Relaxed structures from a DFT study of the aqueous equilibrium [In(C3H3O4)(H2O)5]²⁺ ⇌ [In(C3H2O4)(H2O)4]⁺ + H2O + H⁺; ligand, in any protonation state: malonate

They can include metastable forms and fragments. Learned potentials proposed many of the starting structures.

A dissolved species (3 C, 13 H, 1 In and 9 O atoms, charge +2, singlet), relaxed in B3LYP-D4 in a continuum of water:
26
pbc="F F F"
In 0.686 -0.848 -0.378
O -2.645 3.518 1.755
C -1.945 2.531 1.216
O -2.145 2.118 0.084
C -0.889 1.991 2.161
C -0.151 0.882 1.459
O 0.809 1.164 0.678
O -0.566 -0.308 1.524
H -0.212 2.814 2.433
H -1.388 1.629 3.071
O 0.925 -2.155 -2.212
O -0.947 0.129 -1.521
O 2.347 0.23 -1.474
O 2.315 -1.825 0.735
O -0.481 -2.72 0.091
H 1.784 -2.61 -2.266
H -1.415 0.828 -1.001
H -0.774 -3.229 -0.684
H 2.168 -2.768 0.929
H 2.338 1.193 -1.342
H -3.315 3.84 1.12
H -1.633 -0.483 -1.838
H 3.192 -1.763 0.317
H -1.273 -2.566 0.635
H 0.825 -1.682 -3.056
H 2.392 0.09 -2.435

A dissolved species (3 C, 15 H, 1 In and 10 O atoms, charge +2, singlet), relaxed in B3LYP-D4 in a continuum of water:
29
pbc="F F F"
In -0.768 0.646 -0.679
O 3.592 -2.576 1.916
C 2.583 -1.861 1.426
O 2.782 -1.174 0.438
C 1.259 -1.986 2.154
C 0.285 -0.887 1.766
O -0.2 -0.988 0.578
O 0.028 0.028 2.566
H 0.837 -2.968 1.878
H 1.437 -1.985 3.238
O -1.535 2.18 -2.07
O -1.088 -0.804 -2.407
O -1.557 1.654 1.206
O 1.293 0.058 -1.517
O 0.658 2.357 -0.082
O -3.006 0.07 -0.545
H 3.347 -3.076 2.715
H -0.916 2.912 -2.238
H -1.794 1.836 -2.944
H -0.307 -0.843 -2.985
H -1.853 -0.65 -2.987
H -2.498 1.453 1.337
H -1.059 1.145 1.91
H 1.837 -0.351 -0.799
H 1.837 0.754 -1.918
H 1.233 2.712 -0.78
H 0.204 3.122 0.309
H -3.488 0.005 -1.386
H -3.145 -0.783 -0.099

A dissolved species (3 C, 11 H, 1 In and 8 O atoms, charge +2, singlet), relaxed in B3LYP-D4 in a continuum of water:
23
pbc="F F F"
In 0.477 -0.325 0.58
O 0.03 -0.321 -1.581
C -0.733 0.487 -2.133
O -0.869 0.494 -3.432
C -1.587 1.488 -1.414
C -0.905 2.303 -0.304
O -0.146 1.69 0.548
O -1.144 3.507 -0.231
H -2.388 0.904 -0.924
H -2.053 2.165 -2.136
O 2.562 0.247 0.119
O 1.17 -2.393 0.321
O -1.545 -1.101 1.043
O 0.972 -0.324 2.724
H -0.317 -0.201 -3.846
H 3.247 -0.308 0.533
H 2.79 1.168 0.337
H 0.952 -3.002 1.05
H 0.863 -2.827 -0.496
H -1.585 -1.805 1.715
H -2.183 -0.421 1.324
H 0.477 -0.961 3.269
H 1.914 -0.462 2.931

A dissolved species (3 C, 13 H, 1 In and 9 O atoms, charge +2, singlet), relaxed in B3LYP-D4 in a continuum of water:
26
pbc="F F F"
In -0.235 -0.185 1.129
O 1.134 0.432 -4.57
C 0.746 0.288 -3.312
O -0.392 0.523 -2.937
C 1.87 -0.196 -2.415
C 1.349 -0.266 -1.004
O 1.39 0.751 -0.256
O 0.734 -1.303 -0.611
H 2.713 0.504 -2.499
H 2.194 -1.184 -2.772
O 1.226 -0.81 2.657
O 0.07 1.913 1.918
O -1.044 -2.283 1.322
O -1.914 -0.015 2.627
O -1.695 0.419 -0.435
H 0.388 0.742 -5.12
H 0.964 -1.591 3.176
H 1.47 -0.121 3.3
H 0.519 2.495 1.28
H -0.732 2.386 2.199
H -1.029 -2.798 0.497
H -1.949 -2.348 1.671
H -1.666 0.426 3.459
H -2.697 0.462 2.3
H -1.285 0.482 -1.333
H -2.129 1.274 -0.272

A dissolved species (3 C, 13 H, 1 In and 9 O atoms, charge +2, singlet), relaxed in B3LYP-D4 in a continuum of water:
26
pbc="F F F"
In -0.678 1.124 0.046
O 2.927 -3.49 -0.772
C 1.953 -2.622 -0.53
O 1.23 -2.189 -1.415
C 1.863 -2.264 0.936
C 0.68 -1.354 1.198
O 0.854 -0.124 0.853
O -0.375 -1.818 1.664
H 1.785 -3.195 1.516
H 2.805 -1.765 1.214
O -2.328 2.202 -0.95
O 0.839 2.386 -0.951
O -2.197 -0.016 1.149
O -0.58 -0.158 -1.748
O -0.533 2.598 1.69
H -0.958 2.314 2.519
H 0.828 3.33 -0.713
H -2.049 2.87 -1.601
H -1.673 -0.817 1.463
H 0.037 -0.925 -1.625
H -2.936 -0.346 0.609
H -1.431 -0.524 -2.043
H 0.825 2.351 -1.923
H 2.96 -3.7 -1.726
H -2.95 2.651 -0.351
H -0.897 3.478 1.49

A dissolved species (3 C, 13 H, 1 In and 9 O atoms, charge +2, singlet), relaxed in B3LYP-D4 in a continuum of water:
26
pbc="F F F"
In -0.658 1.162 -0.009
O 2.854 -3.538 -0.735
C 1.894 -2.649 -0.515
O 1.196 -2.205 -1.415
C 1.784 -2.283 0.948
C 0.626 -1.334 1.18
O 0.842 -0.117 0.814
O -0.448 -1.758 1.639
H 1.663 -3.208 1.529
H 2.735 -1.814 1.246
O -2.209 2.429 -0.93
O 0.902 2.364 -1.006
O -2.25 0.027 1.005
O -0.611 -0.167 -1.77
O -0.502 2.657 1.619
H -0.302 2.28 2.495
H 0.883 3.319 -0.814
H -3.082 2.006 -1.018
H -2.685 0.512 1.728
H -1.47 -0.535 -2.037
H -1.728 -0.726 1.422
H 0.004 -0.935 -1.642
H 0.936 2.281 -1.975
H 2.899 -3.755 -1.687
H -1.984 2.771 -1.814
H -1.29 3.217 1.74

A dissolved species with 12 outer waters (3 C, 37 H, 1 In and 21 O atoms, charge +2, singlet), relaxed in B3LYP-D4 in a continuum of water:
62
pbc="F F F"
In -0.612 1.05 0.967
O 2.581 -3.481 1.105
C 1.473 -2.882 1.438
O 0.482 -2.828 0.702
C 1.476 -2.289 2.833
C 0.578 -1.067 2.917
O 0.854 -0.137 2.065
O -0.351 -1.007 3.737
H 1.13 -3.068 3.529
H 2.503 -2.014 3.111
O -2.122 2.064 -0.262
O 0.864 1.156 -0.649
O -1.896 0.956 2.761
O -1.425 -0.888 0.346
O 0.213 2.925 1.738
H 1.211 2.993 1.612
H 0.889 2.065 -1.053
H -3.04 1.671 -0.194
H -2.81 0.597 2.602
H -1.947 -0.966 -0.505
H -1.433 0.27 3.317
H -0.795 -1.639 0.431
H 0.676 0.533 -1.407
H 2.55 -3.905 0.157
H -1.876 1.992 -1.24
H -0.184 3.692 1.251
O -4.482 0.849 -0.208
H -5.293 1.336 -0.417
H -4.588 0.504 0.711
O 3.446 0.401 1.331
H 3.609 0.097 0.425
H 2.528 0.108 1.536
O -3.044 -0.968 -1.734
H -2.681 -0.513 -2.51
H -3.673 -0.327 -1.331
O 0.661 3.58 -1.809
H 0.145 4.15 -1.194
H 1.396 4.119 -2.136
O 2.833 3.063 1.437
H 3.048 3.483 0.59
H 3.13 2.121 1.343
O -4.376 -0.068 2.356
H -4.37 -1.036 2.431
H -5.039 0.233 3
O -1.396 1.93 -2.801
H -0.661 2.572 -2.716
H -0.944 1.063 -2.878
O 2.591 -4.555 -1.214
H 1.899 -4.101 -1.739
H 3.448 -4.389 -1.68
O 0.271 -0.386 -2.753
H 0.936 -0.299 -3.453
H 0.252 -1.352 -2.526
O 0.361 -3.019 -2.042
H -0.413 -3.54 -2.307
H 0.337 -2.999 -1.057
O -1.059 4.63 0.076
H -1.752 3.95 -0.059
H -1.514 5.472 0.229
O 5.026 -4.183 -2.421
H 5.331 -3.261 -2.434
H 5.049 -4.46 -3.351

A dissolved species with 12 outer waters (3 C, 37 H, 1 In and 21 O atoms, charge +2, singlet), relaxed in B3LYP-D4 in a continuum of water:
62
pbc="F F F"
In 0.282 -0.208 0.317
O -3.463 4.154 1.948
C -2.689 3.13 1.671
O -2.827 2.444 0.662
C -1.622 2.905 2.724
C -0.961 1.547 2.567
O -0.084 1.477 1.622
O -1.295 0.595 3.283
H -0.877 3.709 2.604
H -2.079 3.008 3.717
O 0.703 -1.37 -1.521
O -1.226 0.868 -0.887
O 2.105 0.938 -0.34
O 1.58 -1.219 1.769
O -1.179 -1.781 0.755
H 1.399 -2.065 -1.362
H -1.832 1.389 -0.303
H -1.523 -2.258 -0.054
H 1.349 -2.19 1.798
H 1.989 1.905 -0.142
H -4.16 4.311 1.226
H -1.786 0.282 -1.488
H 2.522 -1.199 1.436
H -1.984 -1.514 1.289
H 1.06 -0.771 -2.221
H 2.181 0.882 -1.327
O 2.568 -3.172 -0.823
H 3.119 -3.64 -1.468
H 3.168 -2.526 -0.375
O 0.908 -3.794 1.425
H 0.022 -3.5 1.149
H 1.438 -3.805 0.601
O 3.898 -1.148 0.481
H 3.674 -0.278 0.1
H 4.803 -1.074 0.875
O 1.735 0.687 -3.004
H 2.357 0.77 -3.743
H 1.187 1.514 -2.984
O 0.131 2.803 -2.399
H -0.459 2.164 -1.943
H 0.601 3.221 -1.651
O -2.051 -3.123 -1.378
H -2.8 -3.71 -1.193
H -1.304 -3.712 -1.663
O 6.378 -1.066 1.611
H 6.461 -0.419 2.33
H 7.088 -0.833 0.992
O 1.246 3.42 0.202
H 0.651 2.953 0.832
H 1.715 4.092 0.719
O -5.327 4.684 0.193
H -5.006 5.252 -0.527
H -5.67 3.892 -0.252
O -3.247 -1.051 2.25
H -3.896 -0.528 1.754
H -2.724 -0.392 2.756
O 0.054 -4.708 -2.022
H 0.264 -4.721 -2.969
H 0.84 -4.322 -1.601
O -2.635 -0.68 -2.459
H -2.428 -1.606 -2.183
H -2.343 -0.612 -3.38

A dissolved species with 12 outer waters (3 C, 39 H, 1 In and 22 O atoms, charge +2, singlet), relaxed in B3LYP-D4 in a continuum of water:
65
pbc="F F F"
In -0.366 0.033 0.901
O 1.712 -5.543 -0.816
C 1.065 -4.462 -0.438
O 0.455 -3.743 -1.223
C 1.159 -4.223 1.054
C 0.36 -3.017 1.516
O 0.775 -1.885 1.083
O -0.628 -3.173 2.262
H 0.832 -5.134 1.573
H 2.223 -4.067 1.293
O -2.572 0.368 0.402
O 0.67 1.013 -0.764
O -1.228 -0.69 2.81
O -0.96 -1.39 -0.922
O -0.863 2.126 1.753
H -0.06 2.612 2.068
H 0.877 1.983 -0.643
H -3.032 0.766 1.18
H -2.133 -0.373 3.001
H -1.863 -1.77 -0.778
H -1.206 -1.689 2.749
H -0.366 -2.174 -0.992
H 0.183 0.93 -1.633
H 1.653 -5.688 -1.818
H -2.728 0.958 -0.385
H -1.243 2.721 1.056
O 1.486 0.56 2.098
H 2.348 0.142 1.829
H 1.666 1.528 2.18
O -0.82 0.497 -2.898
H -0.95 -0.372 -2.458
H -0.475 0.329 -3.809
O -3.487 -2.169 -0.262
H -4.136 -2.185 -0.981
H -3.476 -1.241 0.055
O 1.054 3.647 -0.493
H 1.461 4.115 -1.238
H 0.096 3.889 -0.498
O 2.394 5.126 3.996
H 1.846 5.927 4.009
H 3.295 5.452 3.84
O 2.574 -1.175 -0.961
H 1.964 -1.648 -0.357
H 2.11 -0.327 -1.099
O 1.559 3.248 2.182
H 1.868 3.952 2.801
H 1.584 3.606 1.269
O -1.652 3.801 -0.231
H -2.143 3.233 -0.875
H -2.21 4.574 -0.06
O 3.86 -0.514 1.365
H 4.537 0.172 1.267
H 3.582 -0.743 0.444
O -3.292 1.206 2.864
H -4.053 1.664 3.252
H -2.554 1.846 2.854
O -2.801 1.91 -1.787
H -3.632 1.962 -2.283
H -2.144 1.446 -2.367
O 0.144 0.156 -5.432
H -0.41 -0.41 -5.993
H 1.019 -0.264 -5.452
O 1.645 -6.062 -3.384
H 0.953 -5.569 -3.855
H 2.473 -5.799 -3.82
